Relaxed structures: R-3m RbLuSe2(11-20) on P21/c ZrO2(110)

2 cells of RbLuSe2(11-20) on 3 of ZrO2(110), with [1-100] along [1-10]; the film is strained by +4.0% and −0.7% in the plane and −0.5% along its normal. The learned potential PET-MAD placed the film on the substrate, for up to three pairs of terminations. DFT then relaxed up to 6 Å on each side of the interface, with the rest of the substrate held and the rest of the film rigid, and the same atoms of each slab alone.

The interface (18 Lu, 120 O, 18 Rb, 36 Se and 60 Zr atoms), relaxed in r2SCAN+rVV10:
252
Lattice="-0.8306 7.2795 0 -15.9546 0 0 0 0 50.4" pbc="T T F"
O -13.174 4.173 7.471
O -7.856 4.173 7.471
O -2.538 4.173 7.471
O -15.693 4.269 7.526
O -10.375 4.269 7.526
O -5.057 4.269 7.526
O -12.872 7.166 7.601
O -7.554 7.166 7.601
O -2.236 7.166 7.601
O -14.65 0.494 7.808
O -9.332 0.494 7.808
O -4.014 0.494 7.808
Zr -14.52 2.585 7.845
Zr -9.202 2.585 7.845
Zr -3.884 2.585 7.845
Zr -14.417 5.926 7.972
Zr -9.099 5.926 7.972
Zr -3.781 5.926 7.972
O -16.197 2.266 8.966
O -10.879 2.266 8.966
O -5.561 2.266 8.966
Zr -11.851 4.085 9.099
Zr -6.532 4.085 9.099
Zr -1.214 4.085 9.099
Zr -11.016 0.221 9.253
Zr -5.697 0.221 9.253
Zr -0.379 0.221 9.253
O -13.52 2.708 9.496
O -8.201 2.708 9.496
O -2.883 2.708 9.496
O -15.898 5.817 9.562
O -10.58 5.817 9.562
O -5.261 5.817 9.562
O -13.26 5.721 9.678
O -7.942 5.721 9.678
O -2.624 5.721 9.678
O -12.216 0.65 11.026
O -6.898 0.65 11.026
O -1.58 0.65 11.026
O -14.869 0.74 11.107
O -9.55 0.74 11.107
O -4.232 0.74 11.107
O -11.858 3.644 11.196
O -6.539 3.644 11.196
O -1.221 3.644 11.196
Zr -14.511 6.253 11.337
Zr -9.193 6.253 11.337
Zr -3.875 6.253 11.337
Zr -13.584 2.401 11.541
Zr -8.265 2.401 11.541
Zr -2.947 2.401 11.541
O -14.517 4.216 11.78
O -9.199 4.216 11.78
O -3.881 4.216 11.78
O -16.26 5.966 12.509
O -10.942 5.966 12.509
O -5.623 5.966 12.509
Zr -10.996 0.512 12.818
Zr -5.677 0.512 12.818
Zr -0.359 0.512 12.818
Zr -16.259 3.964 13.011
Zr -10.941 3.964 13.011
Zr -5.623 3.964 13.011
O -13.601 6.591 13.117
O -8.283 6.591 13.117
O -2.964 6.591 13.117
O -15.027 2.185 13.225
O -9.709 2.185 13.225
O -4.391 2.185 13.225
O -12.368 2.24 13.279
O -7.05 2.24 13.279
O -1.732 2.24 13.279
O -12.227 4.419 14.672
O -6.909 4.419 14.672
O -1.591 4.419 14.672
O -14.886 4.474 14.725
O -9.568 4.474 14.725
O -4.25 4.474 14.725
O -10.995 0.068 14.833
O -5.677 0.068 14.833
O -0.358 0.068 14.833
Zr -13.655 2.695 14.94
Zr -8.336 2.695 14.94
Zr -3.018 2.695 14.94
Zr -13.6 6.147 15.132
Zr -8.282 6.147 15.132
Zr -2.963 6.147 15.132
O -13.654 0.693 15.441
O -8.335 0.693 15.441
O -3.017 0.693 15.441
O -15.429 2.43 16.148
O -10.111 2.43 16.148
O -4.793 2.43 16.148
Zr -16.314 4.255 16.456
Zr -10.996 4.255 16.456
Zr -5.677 4.255 16.456
Zr -15.428 0.428 16.649
Zr -10.11 0.428 16.649
Zr -4.792 0.428 16.649
O -12.77 3.055 16.755
O -7.452 3.055 16.755
O -2.134 3.055 16.755
O -15.027 5.928 16.864
O -9.709 5.928 16.864
O -4.391 5.928 16.864
O -12.368 5.983 16.917
O -7.05 5.983 16.917
O -1.732 5.983 16.917
O -11.397 0.883 18.31
O -6.079 0.883 18.31
O -0.76 0.883 18.31
O -14.056 0.938 18.363
O -8.738 0.938 18.363
O -3.419 0.938 18.363
O -16.313 3.811 18.472
O -10.995 3.811 18.472
O -5.677 3.811 18.472
Zr -13.655 6.438 18.578
Zr -8.336 6.438 18.578
Zr -3.018 6.438 18.578
Zr -12.769 2.611 18.771
Zr -7.451 2.611 18.771
Zr -2.133 2.611 18.771
O -13.654 4.436 19.079
O -8.335 4.436 19.079
O -3.017 4.436 19.079
O -15.427 6.189 19.782
O -10.084 6.188 19.811
O -4.76 6.175 19.859
Zr -15.49 0.735 20.036
Zr -10.169 0.714 20.085
Zr -4.861 0.713 20.083
Zr -10.074 4.143 20.233
Zr -4.783 4.122 20.285
Zr -15.425 4.187 20.28
O -12.75 6.773 20.392
O -7.431 6.763 20.399
O -2.154 6.801 20.411
O -14.219 2.409 20.456
O -8.888 2.362 20.498
O -6.231 2.434 20.544
O -3.545 2.357 20.492
O -11.54 2.449 20.551
O -0.883 2.472 20.56
O -11.393 4.713 21.808
O -6.039 4.597 21.899
O -0.725 4.685 21.929
O -15.56 0.363 22.042
O -8.725 4.593 21.96
O -3.409 4.412 22.125
O -14.072 4.705 22.074
O -10.246 0.36 22.176
O -4.993 0.512 22.156
Zr -12.833 2.932 22.211
Zr -7.433 2.884 22.339
Zr -2.014 2.897 22.277
Zr -12.765 6.336 22.444
O -12.908 0.853 22.548
Zr -7.493 6.311 22.458
Zr -2.123 6.346 22.459
O -7.583 0.866 22.755
O -2.229 0.989 22.823
O -14.624 2.593 23.379
Zr -10.254 4.429 23.506
Zr -14.542 0.595 23.688
O -9.143 2.695 23.677
Zr -4.838 4.454 23.732
Zr -15.501 4.467 23.82
O -3.654 6.202 23.821
Zr -4.101 0.488 23.89
Zr -9.31 0.566 23.906
O -11.86 3.284 23.855
O -6.181 6.036 24
O -9.02 6.077 24.027
O -6.47 3.267 24.051
O -1.173 3.351 24.051
O -0.778 6.316 24.118
O -11.546 6.071 24.211
O -14.147 6.241 24.23
O -3.955 2.515 24.451
Rb -1.023 1.165 25.86
Rb -8.115 4.441 26.048
Lu -12.848 6.093 25.998
Se -10.762 1.308 26.137
Se -14.34 3.677 26.244
Se -5.738 0.312 26.355
Se -3.585 5.128 26.407
Lu -4.571 2.671 26.57
Se -14.587 7.273 27.983
Lu -12.539 2.544 28.085
Se -11.256 5.069 28.073
Rb -0.849 4.604 28.162
Rb -8.353 0.736 28.275
Se -2.89 1.603 28.397
Lu -5.045 6.294 28.35
Se -6.28 3.684 28.469
Rb -0.282 0.81 30.209
Se -10.971 1.524 30.228
Se -14.152 3.631 30.204
Lu -12.976 6.213 30.18
Rb -8.859 4.402 30.297
Se -3.348 5.252 30.336
Se -5.838 0.034 30.364
Lu -4.577 2.636 30.4
Se -13.8 0.016 32.321
Rb -8.37 0.792 32.322
Se -2.933 1.561 32.321
Lu -12.564 2.604 32.321
Se -6.239 3.656 32.321
Rb -0.808 4.432 32.322
Se -11.326 5.2 32.321
Lu -5.002 6.244 32.321
Se -5.823 0.016 34.367
Rb -0.393 0.792 34.367
Se -10.911 1.561 34.367
Lu -4.586 2.604 34.366
Se -14.216 3.656 34.367
Rb -8.785 4.432 34.367
Se -3.349 5.2 34.367
Lu -12.979 6.244 34.366
Se -13.8 0.016 36.413
Rb -8.37 0.792 36.413
Se -2.933 1.561 36.413
Lu -12.564 2.604 36.412
Se -6.239 3.656 36.413
Rb -0.808 4.432 36.413
Se -11.326 5.2 36.413
Lu -5.002 6.244 36.412
Rb -0.394 0.791 38.408
Lu -4.587 2.605 38.379
Rb -8.787 4.43 38.408
Lu -12.98 6.245 38.379
Se -5.8 0.011 38.486
Se -10.937 1.563 38.489
Se -14.192 3.651 38.486
Se -3.375 5.202 38.489
Se -13.922 0.053 40.442
Se -2.819 1.523 40.445
Se -6.36 3.693 40.442
Se -11.211 5.162 40.445
Rb -8.375 0.791 40.668
Lu -12.567 2.608 40.689
Rb -0.813 4.431 40.668
Lu -5.005 6.248 40.689
Lu -4.592 2.608 42.1
Lu -12.985 6.248 42.1
Se -5.71 0.246 42.662
Se -11.043 1.324 42.674
Se -14.103 3.886 42.662
Se -3.481 4.964 42.674
Rb -0.392 0.79 42.903
Rb -8.785 4.43 42.903

The strained slab of R-3m RbLuSe2(11-20) alone (18 Lu, 18 Rb and 36 Se atoms), relaxed in r2SCAN+rVV10:
72
Lattice="-0.8306 7.2795 0 -15.9546 0 0 0 0 30.24" pbc="T T F"
Rb -0.379 0.777 6.569
Rb -8.775 4.407 6.567
Se -5.689 0.22 6.853
Se -11.035 1.312 6.851
Se -14.081 3.86 6.853
Se -3.473 4.952 6.851
Lu -4.58 2.586 7.408
Lu -12.973 6.226 7.408
Rb -8.362 0.768 8.838
Lu -12.557 2.586 8.821
Rb -0.801 4.409 8.838
Lu -4.995 6.226 8.821
Se -13.893 0.031 9.065
Se -2.827 1.502 9.063
Se -6.332 3.671 9.064
Se -11.219 5.142 9.063
Se -10.945 1.544 11.011
Se -14.167 3.63 11.012
Se -3.383 5.183 11.011
Se -6.605 7.27 11.013
Rb -0.382 0.771 11.093
Lu -4.578 2.586 11.124
Rb -8.774 4.41 11.093
Lu -12.971 6.226 11.125
Rb -8.361 0.772 13.081
Se -2.924 1.54 13.08
Lu -12.555 2.584 13.08
Se -6.229 3.636 13.08
Rb -0.799 4.412 13.081
Se -11.317 5.18 13.08
Lu -4.993 6.224 13.08
Se -14.622 7.276 13.08
Rb -0.384 0.772 15.126
Se -10.902 1.54 15.126
Lu -4.577 2.584 15.125
Se -14.207 3.636 15.126
Rb -8.776 4.412 15.126
Se -3.34 5.18 15.126
Lu -12.97 6.224 15.125
Se -6.645 7.276 15.126
Rb -8.361 0.772 17.172
Se -2.924 1.54 17.172
Lu -12.555 2.584 17.171
Se -6.229 3.636 17.172
Rb -0.799 4.412 17.172
Se -11.317 5.18 17.172
Lu -4.993 6.224 17.171
Se -14.622 7.276 17.172
Lu -4.578 2.585 19.138
Lu -12.971 6.225 19.138
Rb -0.385 0.77 19.167
Se -10.928 1.542 19.248
Se -14.183 3.631 19.245
Rb -8.778 4.41 19.167
Se -3.366 5.182 19.248
Se -6.621 7.271 19.245
Se -13.913 0.033 21.201
Se -2.81 1.502 21.204
Se -6.351 3.673 21.201
Se -11.203 5.142 21.204
Rb -8.366 0.771 21.427
Lu -12.558 2.588 21.448
Rb -0.804 4.41 21.427
Lu -4.996 6.227 21.448
Lu -4.583 2.588 22.859
Lu -12.976 6.228 22.859
Se -5.701 0.226 23.421
Se -11.034 1.304 23.433
Se -14.094 3.866 23.421
Se -3.472 4.944 23.433
Rb -0.383 0.77 23.662
Rb -8.776 4.41 23.662
